Relaxed structures from a DFT study of these cases:
- interstitial O in TiAlN2 (I41/amd); O takes a site of N and pushes that atom out
- a neutral Al vacancy in TiAlN2 (I41/amd); reconstructed, with one Ti atom moved from its own site to a site of Al
- O trapped at a vacancy of Al in TiAlN2 (I41/amd); O next to 2 Al and 3 Ti and 1 N, host N displaced off the lattice sites
- a neutral N vacancy in TiAlN2 (I41/amd)
- O trapped at a vacancy of N in TiAlN2 (I41/amd)
- a neutral Ti vacancy in TiAlN2 (I41/amd); reconstructed, with one Al atom moved from its own site to a site of Ti
- O trapped at a vacancy of Ti in TiAlN2 (I41/amd); O next to 1 N and 1 Al, one Al atom moved from its own site to a site of Ti, host N displaced off the lattice sites
- O migration by the interstitial mechanism in TiAlN2 (I41/amd); at rest O takes a site of N and pushes that atom out

They can include metastable forms, forms that only their symmetry keeps from distorting, and reference structures, such as a clean host or a free molecule. Many lattices were held, and may come from another functional. Learned potentials proposed many of the starting structures, and made any amorphous part.

A supercell (32 Al, 64 N, 1 O and 32 Ti atoms), relaxed in r2SCAN:
129
Lattice="-8.3154 -8.3154 0 8.3154 -8.3154 0 0 8.3154 8.3222" pbc="T T T"
Ti 0 -12.475 0.011
Al -2.089 -10.4 0
Al 2.09 -10.401 0
Ti 0 -8.352 0.048
Ti -4.155 -8.314 0.009
Ti 4.156 -8.314 0.009
Al -2.095 -6.233 0.019
Al 2.096 -6.233 0.019
N -2.074 -12.472 0.101
N 2.074 -12.472 0.101
N -6.232 -8.316 0.092
N -2.077 -8.321 0.111
N 2.078 -8.321 0.111
N 6.233 -8.316 0.092
N -2.071 -4.153 0.108
N 2.072 -4.153 0.108
Ti 0 -4.122 0.064
Ti 0 -14.577 1.921
N -2.075 -10.395 1.976
N 2.076 -10.395 1.976
N -6.233 -6.241 1.959
N -2.089 -6.235 1.982
N 2.09 -6.235 1.982
N 6.234 -6.241 1.959
N -2.082 -2.088 1.973
Ti 0 -2.111 2.041
N 2.083 -2.088 1.973
Ti 0.001 -10.392 2.059
Al -2.086 -8.316 2.085
Al 2.087 -8.316 2.085
Ti -4.156 -6.236 2.067
Ti 0 -6.228 2.091
Ti 4.157 -6.236 2.067
Al -6.239 -4.167 2.086
Al -2.099 -4.157 2.084
Al 2.099 -4.157 2.084
Al 6.24 -4.167 2.086
Ti -4.162 -2.079 2.084
Ti 4.163 -2.08 2.084
N 0.001 -0.055 2.098
Al -2.075 -0.004 2.078
Al 2.076 -0.004 2.078
N 0 -12.487 2.194
N -4.158 -8.316 2.177
N 0.001 -8.318 2.193
N 4.158 -8.316 2.176
N -4.164 -4.16 2.18
N 0 -4.169 2.198
N 4.165 -4.16 2.18
N 0 1.624 3.84
N -2.091 -8.307 4.055
N 2.092 -8.307 4.055
N -2.089 -4.164 4.057
N 2.09 -4.164 4.057
N -6.22 -4.118 4.067
N 6.221 -4.118 4.068
Al 0 -0.188 4.131
N -2.112 -0.039 4.055
N 2.112 -0.039 4.056
Al 0.001 -12.272 4.152
Al -4.181 -8.296 4.151
Al 0 -8.31 4.154
Al 4.182 -8.296 4.151
Ti -2.077 -6.236 4.163
Ti 2.078 -6.236 4.163
Al -4.176 -4.174 4.153
Al 0.001 -4.156 4.165
Al 4.177 -4.175 4.153
Ti -6.198 -2.061 4.164
Ti -2.116 -2.095 4.159
Ti 2.117 -2.095 4.159
Ti 6.2 -2.061 4.164
Ti -1.99 2.093 4.21
Ti 1.991 2.093 4.21
N 0.001 -10.347 4.264
N -4.203 -6.24 4.256
N 0 -6.233 4.268
N 4.204 -6.24 4.256
N -4.156 -2.081 4.266
N 0 -2.116 4.257
N 4.157 -2.081 4.266
N 0 2.629 4.791
N 0.001 -8.301 6.125
N -4.167 -4.159 6.136
N 0.001 -4.158 6.138
N 4.167 -4.159 6.136
N -4.152 -0.001 6.139
N 0 -0.028 6.138
N 4.153 -0.001 6.139
Ti -2.097 -8.301 6.232
Ti 2.098 -8.301 6.232
Al 0.001 -6.224 6.224
Ti -2.101 -4.162 6.235
Ti 2.102 -4.162 6.235
Ti -6.184 -4.15 6.245
Ti 6.185 -4.15 6.246
Al -4.156 -2.064 6.245
Al 0 -2.107 6.249
Al 4.157 -2.064 6.245
Ti -2.093 -0.009 6.23
Ti 2.094 -0.009 6.231
Al -4.144 2.066 6.24
Al 4.145 2.066 6.24
O 0.001 4.47 6.217
Al 0.001 -10.296 6.255
N -2.1 -6.235 6.334
N 2.101 -6.235 6.334
N -6.219 -2.065 6.345
N -2.081 -2.082 6.343
N 2.082 -2.082 6.342
N 6.22 -2.064 6.345
Al 0 1.885 6.444
N -2.092 2.076 6.386
N 2.094 2.076 6.386
N 0 -6.238 8.156
N -4.153 -2.078 8.219
N 0.001 -2.084 8.219
N 4.154 -2.078 8.219
N -4.163 2.079 8.223
N 4.164 2.079 8.223
N 0 6.253 8.226
Ti 0 -8.317 8.303
Ti -4.155 -4.158 8.316
Ti 4.157 -4.158 8.315
Al -6.218 -2.071 8.32
Al 6.219 -2.071 8.32
Al -6.212 2.08 8.302
N 0 2.079 8.277
Al 6.213 2.08 8.302

A supercell (31 Al, 64 N, 1 O and 32 Ti atoms), relaxed in r2SCAN:
128
Lattice="-8.3154 -8.3154 0 8.3154 -8.3154 0 0 8.3154 8.3222" pbc="T T T"
Ti 0.016 -12.467 0.009
Al -2.078 -10.386 0.009
Ti -4.169 -8.318 0.004
Ti 0.012 -8.318 0.004
N 6.237 -8.043 0.007
Ti 4.143 -4.152 0.008
Ti -4.104 -4.105 0.005
Ti -0.052 -4.105 0.005
N -2.078 -12.466 0.105
N 2.081 -12.487 0.094
N -6.235 -8.299 0.093
N -2.078 -8.315 0.1
N 2.079 -8.299 0.093
N -2.078 -4.309 0.093
N 2.078 -4.172 0.094
O -2.077 -1.552 1.364
N -2.078 -10.392 1.959
N 2.119 -10.4 2.006
Ti 4.248 -10.404 1.957
Al 6.237 -8.134 1.997
N -2.078 -6.288 2.002
N -6.241 -6.245 1.983
N 2.085 -6.245 1.983
N 6.237 -6.175 1.995
Al -2.078 -4.335 2.039
Ti -0.089 -2.089 1.957
N 2.04 -2.085 2.006
Ti -4.144 -10.397 2.078
Ti -0.012 -10.397 2.077
Al -2.078 -8.303 2.075
Al 2.106 -8.34 2.071
Ti -4.193 -6.256 2.083
Ti 0.037 -6.256 2.083
Ti -8.287 -6.215 2.077
Ti 4.131 -6.215 2.077
Al 6.237 -4.169 2.083
Al -6.214 -4.14 2.077
Al 2.057 -4.141 2.077
Al 2.053 -0.024 2.071
N 0.007 -12.471 2.184
N -4.165 -8.32 2.18
N 0.008 -8.32 2.18
N 4.168 -8.305 2.157
N -4.192 -4.197 2.174
N 0.035 -4.197 2.174
N 4.152 -4.156 2.184
N -0.009 0.011 2.157
N -2.078 -2.522 2.394
N -2.078 -0.01 4.025
Ti -2.079 -10.396 4.098
N -2.078 -8.321 4.067
N 2.087 -8.319 4.056
N -6.242 -4.161 4.066
N -2.078 -4.208 4.121
N 2.085 -4.161 4.066
N 6.237 -4.157 4.073
Al -4.147 -0.026 4.139
Al -0.01 -0.027 4.139
N 2.072 -0.003 4.056
Al -0.002 -8.323 4.166
Ti -2.078 -6.243 4.169
Ti 2.088 -6.241 4.16
Al 4.169 -4.152 4.17
Al 8.305 -4.152 4.17
Al -4.156 -4.149 4.153
Al 0 -4.149 4.153
Ti -6.253 -2.079 4.19
Ti 2.097 -2.079 4.19
Al 4.161 -0.007 4.166
Ti -2.078 2.064 4.165
Ti 2.071 2.074 4.16
N 0.01 -10.393 4.258
N -4.161 -6.246 4.262
N 0.004 -6.246 4.262
N 4.164 -6.238 4.26
N -4.161 -2.085 4.268
Ti -2.079 -2.089 4.315
N 0.004 -2.085 4.268
N 4.149 -2.078 4.259
N -0.005 2.077 4.261
N -0.004 -8.316 6.142
N -4.165 -4.157 6.146
N 0.009 -4.157 6.146
N 4.165 -4.152 6.149
N -4.157 -0.001 6.137
N 0.001 -0.001 6.137
N 4.162 0 6.142
N -0.007 4.164 6.149
Al 0.006 -6.232 6.244
Ti -6.243 -4.148 6.232
Ti -2.079 -4.141 6.244
Ti 2.086 -4.148 6.232
N 6.237 -2.072 6.202
Ti -6.233 -0.008 6.231
Ti -2.078 -0.018 6.215
Ti 2.076 -0.008 6.231
Al -4.15 2.081 6.247
Al -0.007 2.081 6.247
Al 4.153 2.083 6.244
N -2.078 -6.215 6.297
N 2.086 -6.236 6.329
N -6.211 -2.079 6.322
Al -4.185 -2.08 6.253
Al 0.028 -2.08 6.253
N 2.055 -2.079 6.323
Al 4.231 -2.077 6.286
Al 8.243 -2.077 6.286
Ti 6.237 -0.038 6.31
N -2.078 2.079 6.32
N 2.072 2.08 6.329
Ti -2.078 4.209 6.326
N -2.078 -2.08 6.404
N 0.03 -6.215 8.217
N -4.173 -2.077 8.226
N 0.016 -2.077 8.226
N 4.007 -2.074 8.216
N -4.171 2.069 8.224
N 0.014 2.069 8.224
N 4.129 2.101 8.217
N 0.153 6.241 8.216
Al -2.078 -6.155 8.289
Al 2.083 -6.231 8.312
Al -6.226 -2.082 8.318
Al 2.07 -2.081 8.318
Ti 4.202 -0.035 8.307
Ti 8.272 -0.035 8.307
Al -2.078 2.041 8.304
Al 2.076 2.084 8.312

A supercell (31 Al, 64 N, 1 O and 32 Ti atoms), relaxed in r2SCAN:
128
Lattice="-8.3154 -8.3154 0 8.3154 -8.3154 0 0 8.3154 8.3222" pbc="T T T"
Ti 0.02 -12.469 0.006
Al -6.216 -10.369 0
Al -2.08 -10.405 0.013
Al 2.056 -10.369 0
Ti -4.169 -8.322 0.012
Ti 0.009 -8.322 0.012
O -2.08 -4.503 0.024
Ti 4.135 -4.154 0.006
N -2.08 -12.474 0.101
N 2.083 -12.49 0.096
N -6.234 -8.296 0.091
N -2.08 -8.324 0.115
N 2.075 -8.296 0.091
N 6.236 -8.156 0.089
N 2.071 -4.175 0.096
N -2.08 -2.607 1.393
Ti -4.005 -2.098 1.925
Ti -0.155 -2.097 1.925
N -2.08 -10.395 1.964
N 2.107 -10.393 2.003
N -2.08 -6.28 1.989
N -6.238 -6.232 1.984
N 2.079 -6.232 1.985
N 6.236 -6.184 2.008
N 2.049 -2.078 2.003
Al 2.101 -12.439 2.082
Ti -4.144 -10.394 2.075
Ti -0.016 -10.394 2.075
Al -2.08 -8.306 2.091
Al 2.111 -8.348 2.077
Al 6.235 -8.135 2.051
Ti -4.196 -6.251 2.076
Ti 0.036 -6.251 2.076
Ti -8.279 -6.217 2.082
Ti 4.119 -6.216 2.082
Al -2.08 -4.333 2.056
Al 6.236 -4.169 2.079
Al 2.055 -4.124 2.082
Al 2.045 -0.033 2.077
N 0.005 -12.469 2.183
N -4.165 -8.317 2.184
N 0.005 -8.317 2.184
N 4.129 -8.28 2.166
N -4.172 -4.189 2.159
N 0.012 -4.189 2.159
N 4.15 -4.153 2.183
N 0.027 0.035 2.166
N -2.08 -1.629 2.389
N -2.08 -4.149 4.047
Ti -2.08 -10.401 4.121
N -2.08 -8.312 4.07
N 2.077 -8.312 4.064
N -6.23 -4.153 4.063
N 2.07 -4.153 4.063
Al -4.152 -4.131 4.145
Al -0.007 -4.131 4.145
N 6.236 -4.145 4.065
Al -4.148 -0.009 4.148
Al -0.011 -0.009 4.148
N 2.079 0.003 4.064
N -2.08 0.06 4.141
Al -0.013 -8.321 4.167
Ti -6.23 -6.239 4.158
Ti -2.08 -6.227 4.178
Ti 2.07 -6.239 4.158
Al -8.299 -4.148 4.164
Al 4.139 -4.148 4.164
Ti -6.247 -2.072 4.187
Ti 2.087 -2.072 4.188
Al 4.168 -0.005 4.168
Ti -2.08 2.101 4.196
N 0.012 -10.394 4.259
N -4.154 -6.237 4.263
N -0.005 -6.237 4.263
N 4.153 -6.225 4.264
N -4.159 -2.071 4.265
N -0.001 -2.071 4.266
N 4.143 -2.079 4.259
Ti -2.08 -2.045 4.307
N 0.002 2.09 4.264
N -0.005 -8.32 6.146
N -4.153 -4.158 6.139
N -0.007 -4.158 6.139
N 4.163 -4.155 6.141
N -4.165 0.007 6.149
N 0.006 0.006 6.149
N 4.161 -0.005 6.146
N -0.008 4.16 6.141
Ti 2.077 -8.326 6.225
Al -0.007 -6.239 6.249
Al 4.145 -6.233 6.25
Ti -6.232 -4.144 6.244
Ti -2.08 -4.146 6.227
Ti 2.073 -4.144 6.244
Ti 6.235 -4.128 6.22
N 6.235 -2.085 6.232
Ti 2.079 -0.01 6.225
Al 0.011 2.082 6.25
Al 4.162 2.076 6.249
N -2.08 -6.234 6.324
N 2.073 -6.235 6.332
N -6.2 -2.078 6.319
Al -4.176 -2.076 6.253
Al 0.017 -2.076 6.253
N 2.04 -2.078 6.319
Al 4.229 -2.081 6.283
Al 8.242 -2.08 6.283
Ti 6.236 -0.062 6.308
Ti -2.08 0.003 6.255
N -2.08 2.071 6.327
N 2.083 2.081 6.332
N -2.08 -2.073 6.406
N 0.015 -6.229 8.228
N -4.173 -2.078 8.228
N 0.013 -2.078 8.228
N 3.978 -2.073 8.198
N -4.175 2.071 8.224
N 0.015 2.071 8.224
N 4.14 2.086 8.228
N 0.178 6.242 8.198
Al -2.08 -6.199 8.307
Ti 4.13 -4.101 8.318
Ti 4.217 -0.054 8.32
Ti 8.254 -0.054 8.321
Al -2.08 1.984 8.302
Al -6.244 2.059 8.315
Al 2.084 2.059 8.315
Ti 0.025 4.214 8.318

A supercell (32 Al, 63 N, 1 O and 32 Ti atoms), relaxed in r2SCAN:
128
Lattice="-8.3154 -8.3154 0 8.3154 -8.3154 0 0 8.3154 8.3222" pbc="T T T"
Al -2.079 -14.543 0
Ti 0.014 -12.473 0.001
Ti 4.086 -12.472 0
Al -6.23 -10.378 0
Al -2.079 -10.402 0
Al 2.071 -10.378 0
Al 6.236 -10.313 -0.001
Ti -8.31 -8.308 0
Ti -4.164 -8.321 0.001
Ti 0.005 -8.321 0
Ti 4.152 -8.309 0.001
Al -6.244 -6.251 0
Al -2.079 -6.317 -0.001
Al 2.086 -6.251 0
Ti 0.072 -4.157 0.001
Ti 4.143 -4.157 0
N -2.079 -12.473 0.1
N 2.077 -12.473 0.112
N -6.237 -8.315 0.107
N -2.079 -8.325 0.107
N 2.079 -8.315 0.107
N 6.236 -8.305 0.107
O -2.079 -4.156 0.147
N 2.08 -4.157 0.112
N -2.079 -10.395 1.979
N 2.079 -10.395 1.976
N -6.237 -6.234 1.976
N -2.079 -6.215 1.957
N 2.078 -6.235 1.976
N 6.236 -6.235 1.979
N -2.079 -2.099 1.957
N 2.079 -2.08 1.976
Ti 0.001 -10.394 2.081
Ti 4.155 -10.394 2.078
Al -2.079 -8.328 2.085
Al 2.079 -8.315 2.085
Al 6.236 -8.302 2.085
Ti -4.16 -6.236 2.077
Ti 0.002 -6.236 2.077
Ti 4.157 -6.236 2.081
Al -6.244 -4.157 2.089
Al -2.079 -4.157 2.114
Al 2.087 -4.157 2.089
Al 6.236 -4.157 2.081
Ti 0.003 -2.079 2.077
Ti 4.156 -2.078 2.081
Al 2.079 0.001 2.086
Ti 0.001 2.079 2.081
N -0.002 -12.473 2.187
N -4.156 -8.315 2.185
N -0.002 -8.315 2.184
N 4.159 -8.315 2.185
N -4.142 -4.157 2.174
N -0.016 -4.157 2.175
N 4.16 -4.157 2.187
N -0.002 0 2.184
N -2.079 -8.313 4.054
N 2.078 -8.315 4.057
N -6.232 -4.157 4.058
N -2.079 -4.157 4.065
N 2.074 -4.157 4.058
N 6.237 -4.157 4.058
N -2.079 -0.002 4.054
N 2.079 0 4.057
Ti 2.08 -10.389 4.162
Al -4.156 -8.315 4.162
Al -0.002 -8.315 4.161
Ti -2.079 -6.237 4.16
Ti 2.077 -6.24 4.162
Al -8.302 -4.157 4.161
Al -4.166 -4.157 4.163
Al 0.007 -4.157 4.163
Al 4.145 -4.157 4.161
Ti -2.079 -2.077 4.16
Ti 2.077 -2.074 4.162
Ti 6.236 -2.08 4.174
Al -4.157 0.001 4.162
Al -0.002 0 4.161
Ti -2.079 2.081 4.174
Ti 2.08 2.075 4.162
N 0 -10.394 4.267
N -4.158 -6.236 4.264
N 0 -6.236 4.265
N 4.157 -6.236 4.267
N -4.158 -2.079 4.264
N 0 -2.079 4.264
N 4.157 -2.079 4.267
N 0 2.08 4.267
N -0.002 -8.315 6.137
N -4.152 -4.157 6.137
N -0.007 -4.157 6.138
N 4.165 -4.157 6.138
N -4.157 0 6.137
N -0.002 0 6.137
N 4.159 0.001 6.137
N -0.008 4.158 6.138
Ti -2.079 -8.311 6.234
Ti 2.078 -8.315 6.237
Al -4.157 -6.234 6.241
Al -0.001 -6.234 6.241
Al 4.156 -6.234 6.243
Ti -2.079 -4.157 6.235
Ti 6.236 -4.157 6.179
Al -4.157 -2.08 6.241
Al -0.001 -2.081 6.241
Al 4.155 -2.08 6.242
Ti -2.079 -0.003 6.234
Ti 2.078 0.001 6.237
Al 0.001 2.082 6.242
Al 0.001 6.235 6.242
N -2.079 -6.236 6.344
N 2.08 -6.236 6.35
Ti 2.08 -4.157 6.257
N -6.238 -2.079 6.35
N -2.079 -2.078 6.344
N 2.08 -2.079 6.35
N 2.077 2.08 6.35
Ti 2.077 4.158 6.257
N 6.237 -2.087 6.362
N -2.079 2.089 6.362
N 0.002 -6.236 8.219
N -4.16 -2.078 8.219
N 0.002 -2.078 8.219
N 4.172 -2.086 8.219
N -4.144 2.087 8.218
N -0.015 2.087 8.218
N 4.155 2.08 8.219
N -0.014 6.23 8.219

A supercell (32 Al, 64 N, 1 O and 31 Ti atoms), relaxed in r2SCAN:
128
Lattice="-8.3154 -8.3154 0 8.3154 -8.3154 0 0 8.3154 8.3222" pbc="T T T"
Ti -4.16 -12.469 0.001
Al -2.085 -10.416 0.005
Al 2.091 -10.381 0.013
Al 6.252 -10.311 0.028
Ti -0.025 -8.315 0.026
Al -6.284 -6.273 0.011
Al 6.252 -6.318 0.028
Al -2.085 -6.214 0.005
Al 2.091 -6.249 0.013
Ti -4.16 -4.162 0.001
Al 2.031 -2.041 0.011
N 2.071 -12.48 0.094
N -2.079 -12.45 0.079
N -6.335 -8.315 0.081
N -2.083 -8.315 0.133
N 2.087 -8.315 0.082
Ti 4.237 -8.315 0.108
N -2.079 -4.18 0.079
N 2.071 -4.15 0.094
O -0.632 0 1.552
N -2.079 -10.404 1.975
N 2.076 -10.412 1.986
N -6.225 -6.216 1.991
N -2.079 -6.226 1.975
N 2.076 -6.218 1.986
N 6.22 -6.083 1.989
N -2.096 -2.232 1.988
N 2.091 -2.098 1.991
Al -2.081 -12.458 2.076
Ti 0.001 -10.399 2.074
Al -6.114 -8.315 2.069
Al -2.082 -8.315 2.078
Al 2.071 -8.315 2.084
Ti 4.219 -6.279 2.074
Ti -4.16 -6.219 2.073
Ti 0.001 -6.231 2.074
Al -6.239 -4.169 2.08
Al -2.081 -4.172 2.076
Al 2.076 -4.146 2.08
Ti 4.155 -2.096 2.073
Ti -4.096 -2.035 2.074
Ti -0.072 -2.008 2.13
Ti -0.072 2.009 2.13
N 0.008 -12.51 2.178
N -4.149 -8.315 2.174
N 0.008 -8.315 2.188
N 4.038 -8.315 2.169
N -4.172 -4.161 2.178
N 4.144 -4.153 2.178
N 0.008 -4.12 2.178
N 0.399 0 2.524
N -2.079 -8.315 4.016
N 2.053 -8.315 4.072
Ti 6.243 -6.278 4.072
N -6.237 -4.156 4.071
N -2.078 -4.154 4.083
N 2.079 -4.159 4.071
N 6.238 -4.161 4.083
Ti -2.072 -2.037 4.072
Al -4.07 0 4.109
N 2.163 0 4.126
Ti -2.08 -10.389 4.158
Al 0.02 -8.315 4.158
Ti -2.08 -6.241 4.158
Ti 2.083 -6.239 4.166
Al -4.149 -4.151 4.153
Al -0.008 -4.151 4.162
Al 4.166 -4.164 4.153
Ti -6.232 -2.076 4.166
Ti 2.079 -2.072 4.173
N -2.059 0 4.221
Al 4.147 0 4.155
Ti 2.079 2.073 4.173
Al -0.008 4.152 4.162
N 0.004 -10.396 4.259
N -4.158 -6.227 4.259
N 0.004 -6.234 4.259
N 4.165 -6.244 4.252
N -4.151 -2.071 4.251
N 0 -2.093 4.293
N 4.157 -2.087 4.259
Al -0.092 0.001 4.308
N 0 2.094 4.293
Ti -2.123 -8.315 6.123
N -4.159 -4.156 6.141
N 4.157 -4.159 6.141
N -4.159 0 6.137
N 4.154 0 6.148
N -0.002 -8.315 6.157
Al -0.006 -6.233 6.237
N -0.001 -4.173 6.152
Al -4.144 -2.088 6.236
Al 8.309 -2.082 6.237
Ti -6.172 0 6.193
N 0.013 0 6.203
Ti 2.08 0 6.233
Al -4.144 2.089 6.236
N -0.001 4.174 6.152
N -2.089 -6.227 6.316
N 2.088 -6.24 6.334
Ti -2.083 -4.179 6.263
Ti 2.082 -4.163 6.25
Ti 6.232 -4.136 6.263
N -6.228 -2.075 6.334
N -2.082 -2.079 6.341
Al -0.012 -2.094 6.257
Al 4.16 -2.078 6.251
N 6.226 -2.088 6.316
Ti -2.104 0 6.334
N -2.082 2.079 6.341
Al -0.012 2.095 6.257
Al 4.16 2.078 6.251
Ti 2.082 4.164 6.25
N 2.08 -2.082 6.351
N 2.08 2.082 6.351
Al -0.054 -8.315 8.129
N 6.196 0.001 8.133
N -0.018 -6.294 8.206
N -4.164 -2.078 8.221
N -0.002 -2.09 8.228
N 4.16 -2.076 8.23
N -4.164 2.078 8.221
N -0.002 2.09 8.228
N 4.16 2.077 8.23
N -0.017 6.295 8.207
Ti -0.005 -4.15 8.316
Ti -4.136 0 8.306
Ti -0.005 4.15 8.316

A supercell (32 Al, 64 N, 1 O and 31 Ti atoms), relaxed in r2SCAN:
128
Lattice="-8.3154 -8.3154 0 8.3154 -8.3154 0 0 8.3154 8.3222" pbc="T T T"
Al 1.984 -14.601 0.005
Al -6.063 -10.416 0.02
Al 2.09 -10.4 0.004
Ti -4.059 -8.272 0.024
Ti 4.112 -8.27 0.033
Al 2.046 -6.203 0.001
Ti -4.163 -4.195 0.001
Ti 4.186 -4.214 0.003
N -2.073 -12.464 0.1
N 2.077 -12.474 0.103
O -6.114 -8.275 0.132
N -2.063 -8.304 0.107
N 2.056 -8.307 0.102
N 6.114 -8.312 0.05
N -2.114 -4.2 0.096
N 2.122 -4.185 0.1
N 0.482 -2.051 0.376
N -2.067 -10.39 1.965
N 2.077 -10.395 1.978
N -6.235 -6.267 1.972
N 6.247 -6.261 1.972
N -2.076 -6.236 1.986
N 2.079 -6.233 1.991
N -2.053 -2.074 1.97
Al -1.977 -0.03 2.005
Al 2.074 -12.48 2.071
Ti -4.129 -10.386 2.1
Ti -0.003 -10.386 2.061
Al -2.072 -8.301 2.082
Al 2.076 -8.309 2.079
Ti 4.168 -6.255 2.056
Ti -4.155 -6.244 2.057
Ti -0.004 -6.234 2.092
Al 2.088 -4.16 2.086
Al 6.247 -4.186 2.067
Al -2.071 -4.137 2.07
Ti -4.151 -2.073 2.095
N 2.152 -2.066 2.083
Al 2.015 -0.015 2.068
Ti 0.004 2.026 2.072
N 0.001 -12.5 2.164
N -4.152 -8.314 2.175
N 0.003 -8.301 2.174
N 4.145 -8.323 2.178
N -4.157 -4.156 2.181
N 0.004 -4.164 2.206
N 4.17 -4.166 2.181
Ti 0.04 -2.059 2.226
N 0.02 0.007 2.286
N -2.093 -8.315 4.049
N -6.232 -4.166 4.048
N 6.231 -4.167 4.047
Al -0.01 -8.295 4.114
N 2.09 -8.316 4.051
N -2.082 -4.158 4.065
N 2.086 -4.164 4.073
Al 8.311 -4.172 4.144
Ti -6.212 -2.083 4.147
Ti 6.205 -2.081 4.138
N -2.093 -0.003 4.062
N 2.102 0.004 4.084
N 0.001 -10.415 4.195
Al -4.174 -8.294 4.157
Ti -2.072 -6.235 4.168
Ti 2.07 -6.24 4.177
Al -4.151 -4.174 4.16
Al -0.001 -4.18 4.19
Al 4.152 -4.186 4.159
Ti -2.084 -2.074 4.165
Ti 2.096 -2.079 4.2
N 4.14 -2.084 4.242
Al -4.133 0.012 4.151
Al -0.005 0.018 4.203
Ti -2.074 2.061 4.151
Ti 2.075 2.075 4.163
N -4.156 -6.232 4.261
N -0.001 -6.222 4.26
N 4.157 -6.246 4.26
N -4.157 -2.082 4.267
N 0.003 -2.087 4.334
N 0 2.081 4.256
N 0.001 -8.314 6.028
Al 0.036 -10.307 6.075
N -4.158 -4.158 6.144
N 4.138 -4.185 6.141
N 0.002 4.123 6.108
Ti -2.064 -8.342 6.221
Ti 2.043 -8.324 6.163
N 0 -4.172 6.156
Ti -6.245 -4.149 6.235
Ti 6.226 -4.13 6.23
Al -4.141 -2.072 6.238
Al 4.114 -2.074 6.23
N 6.061 -2.082 6.224
N -4.176 -0.005 6.154
N -0.001 0.021 6.15
Ti 2.052 0.014 6.247
N 4.149 0.019 6.15
Al -4.16 2.067 6.247
Al 4.159 2.068 6.248
N -2.072 -6.253 6.346
Al -0.003 -6.33 6.303
Ti -2.07 -4.176 6.257
Ti 2.067 -4.182 6.257
Al -0.005 -2.087 6.26
Ti -2.066 0.005 6.255
N -2.082 2.084 6.336
Al -0.007 2.113 6.25
N 2.076 2.086 6.333
N 2.07 -6.266 6.358
N -6.245 -2.068 6.351
N -2.08 -2.081 6.351
N 2.078 -2.081 6.354
N -0.489 6.178 7.787
N -4.134 -2.07 8.226
N 0.001 -2.07 8.213
N 4.114 -2.08 8.231
N -4.162 2.07 8.221
N 0.004 2.119 8.233
N 4.135 2.078 8.221
N 0.014 -6.186 8.263
Ti -0.006 -4.136 8.307
Al -2.081 -2.097 8.319
Al 6.077 -1.981 8.281
Ti -0.009 -0.007 8.312
Al 6.357 1.946 8.316
Al -2.041 2.123 8.319
Ti -0.011 4.291 8.302
